Relaxed structures: Fm-3m Pd(100) on I4/mcm W2B(001)

4 cells of Pd(100) on 1 of W2B(001), with [01-1] along [010]; the film is strained by +0.5% and +0.5% in the plane and −0.8% along its normal. The learned potential PET-MAD placed the film on the substrate, for up to three pairs of terminations. DFT then relaxed up to 6 Å on each side of the interface, with the rest of the substrate held and the rest of the film rigid, and the same atoms of each slab alone.

The interface (B10Pd24W20), relaxed in r2SCAN+rVV10:
54
Lattice="5.5419 0 0 0 5.5419 0 0 0 35.84" pbc="T T F"
B 0.002 0 6.998
B 2.773 2.767 6.995
W 1.821 0.953 7.716
W 4.589 1.816 7.714
W 0.956 3.723 7.715
W 3.728 4.586 7.712
B 2.773 2.768 8.923
B 0.001 5.54 8.922
W 3.722 0.947 10.073
W 0.951 1.821 10.074
W 4.593 3.721 10.071
W 1.821 4.591 10.074
B 2.772 2.769 11.294
B 0.002 5.541 11.297
W 1.833 0.938 12.459
W 4.603 1.83 12.459
W 0.94 3.708 12.459
W 3.711 4.6 12.459
B 2.772 2.769 13.647
B 0.001 5.54 13.643
W 3.71 0.936 14.834
W 0.939 1.83 14.835
W 4.604 3.709 14.835
W 1.831 4.601 14.835
B 2.771 2.768 16.023
B 0 5.54 16.025
W 1.737 1.03 17.217
W 4.51 1.738 17.215
W 1.036 3.804 17.22
W 3.804 4.504 17.218
Pd 2.768 2.76 19.139
Pd 5.533 5.54 19.139
Pd 5.537 2.768 19.358
Pd 2.761 5.531 19.358
Pd 1.366 1.391 21.249
Pd 4.137 1.366 21.248
Pd 4.162 4.137 21.249
Pd 1.391 4.162 21.25
Pd 2.764 2.764 23.199
Pd 5.535 2.764 23.193
Pd 2.764 5.535 23.193
Pd 5.535 5.535 23.199
Pd 1.379 1.378 25.119
Pd 4.149 1.378 25.119
Pd 1.379 4.149 25.119
Pd 4.149 4.149 25.119
Pd 2.764 2.763 27.032
Pd 5.535 2.763 27.032
Pd 2.764 5.534 27.032
Pd 5.535 5.534 27.032
Pd 1.379 1.378 28.934
Pd 4.15 1.378 28.934
Pd 1.379 4.149 28.934
Pd 4.15 4.149 28.934

The strained slab of Fm-3m Pd(100) alone (Pd24), relaxed in r2SCAN+rVV10:
24
Lattice="5.5419 0 0 0 5.5419 0 0 0 23.04" pbc="T T F"
Pd 2.766 2.763 6.748
Pd 5.537 2.764 6.749
Pd 2.763 5.535 6.748
Pd 5.535 5.536 6.748
Pd 1.377 4.147 8.65
Pd 1.379 1.377 8.651
Pd 4.149 1.377 8.651
Pd 4.148 4.148 8.65
Pd 2.762 2.762 10.565
Pd 5.533 2.761 10.564
Pd 2.761 5.532 10.565
Pd 5.532 5.532 10.563
Pd 1.376 1.375 12.477
Pd 4.146 1.375 12.477
Pd 1.376 4.146 12.477
Pd 4.146 4.146 12.477
Pd 2.761 2.76 14.39
Pd 5.532 2.76 14.39
Pd 2.761 5.53 14.39
Pd 5.532 5.53 14.39
Pd 1.376 1.375 16.292
Pd 4.147 1.375 16.292
Pd 1.376 4.146 16.292
Pd 4.147 4.146 16.292

The interface (B10Pd24W20), relaxed in r2SCAN+rVV10:
54
Lattice="5.5419 0 0 0 5.5419 0 0 0 35.84" pbc="T T F"
B 2.771 2.765 6.835
W 1.791 0.972 7.6
W 4.569 1.786 7.599
W 0.974 3.752 7.596
W 3.76 4.561 7.596
B 2.771 2.768 8.729
B 0.001 5.54 8.777
W 3.719 0.955 9.934
W 0.958 1.822 9.934
W 4.584 3.719 9.931
W 1.822 4.582 9.932
B 0.001 5.54 11.145
B 2.772 2.769 11.189
W 1.828 0.943 12.322
W 4.599 1.828 12.322
W 0.943 3.714 12.322
W 3.714 4.599 12.322
B 2.768 2.763 13.456
B 0.005 5.541 13.564
W 3.7 0.948 14.705
W 0.978 1.828 14.719
W 4.601 3.674 14.68
W 1.854 4.572 14.696
B 0.023 0.014 15.79
B 2.765 2.737 15.995
W 3.75 4.639 16.957
W 4.621 1.764 17.109
W 0.881 3.757 17.067
W 1.745 0.903 17.19
B 2.765 2.838 17.835
Pd 5.356 5.251 19.006
Pd 0.487 2.344 19.312
Pd 2.499 4.513 19.261
Pd 3.219 1.661 19.447
Pd 1.582 0.528 21.328
Pd 4.397 3.384 21.277
Pd 4.414 0.546 21.454
Pd 1.634 3.313 21.487
Pd 0.231 1.938 23.329
Pd 3.016 1.936 23.325
Pd 0.237 4.704 23.34
Pd 3.014 4.713 23.332
Pd 1.623 0.551 25.253
Pd 4.394 0.551 25.253
Pd 1.623 3.322 25.253
Pd 4.394 3.322 25.253
Pd 0.238 1.936 27.166
Pd 3.009 1.936 27.166
Pd 0.238 4.707 27.166
Pd 3.009 4.707 27.166
Pd 1.624 0.551 29.068
Pd 4.395 0.551 29.068
Pd 1.624 3.322 29.068
Pd 4.395 3.322 29.068

The interface (B10Pd24W20), relaxed in r2SCAN+rVV10:
54
Lattice="5.5419 0 0 0 5.5419 0 0 0 34.56" pbc="T T F"
W 3.825 0.873 6.549
W 0.875 1.709 6.543
W 1.712 4.669 6.543
W 4.668 3.824 6.55
B 2.767 2.77 7.391
B 0 5.54 7.822
W 1.85 0.987 8.846
W 4.555 1.849 8.849
W 0.987 3.691 8.847
W 3.693 4.556 8.85
B 0.001 5.54 9.98
B 2.772 2.77 10.14
W 3.714 0.943 11.236
W 0.943 1.828 11.236
W 4.599 3.714 11.236
W 1.828 4.599 11.236
B 0.002 0.003 12.442
B 2.773 2.769 12.396
W 1.822 0.951 13.625
W 4.587 1.828 13.624
W 0.942 3.708 13.606
W 3.707 4.6 13.606
B 5.532 0.017 14.813
B 2.762 2.755 14.837
W 4.609 3.69 15.928
W 1.836 4.628 15.924
W 3.725 0.941 16.028
W 0.952 1.83 16.027
B 2.778 2.814 16.805
B 0.008 5.503 16.808
Pd 0.461 3.978 18.257
Pd 3.231 4.343 18.252
Pd 5.264 1.315 18.404
Pd 2.493 1.468 18.404
Pd 4.094 2.797 20.383
Pd 1.324 5.526 20.382
Pd 4.085 0.01 20.451
Pd 1.313 2.77 20.453
Pd 2.7 1.392 22.352
Pd 5.471 1.388 22.353
Pd 2.697 4.162 22.355
Pd 5.468 4.161 22.356
Pd 1.314 0.005 24.274
Pd 4.085 0.005 24.274
Pd 1.314 2.776 24.274
Pd 4.085 2.776 24.274
Pd 2.7 1.389 26.188
Pd 5.471 1.389 26.188
Pd 2.7 4.16 26.188
Pd 5.471 4.16 26.188
Pd 1.315 0.005 28.09
Pd 4.086 0.005 28.09
Pd 1.315 2.776 28.09
Pd 4.086 2.776 28.09
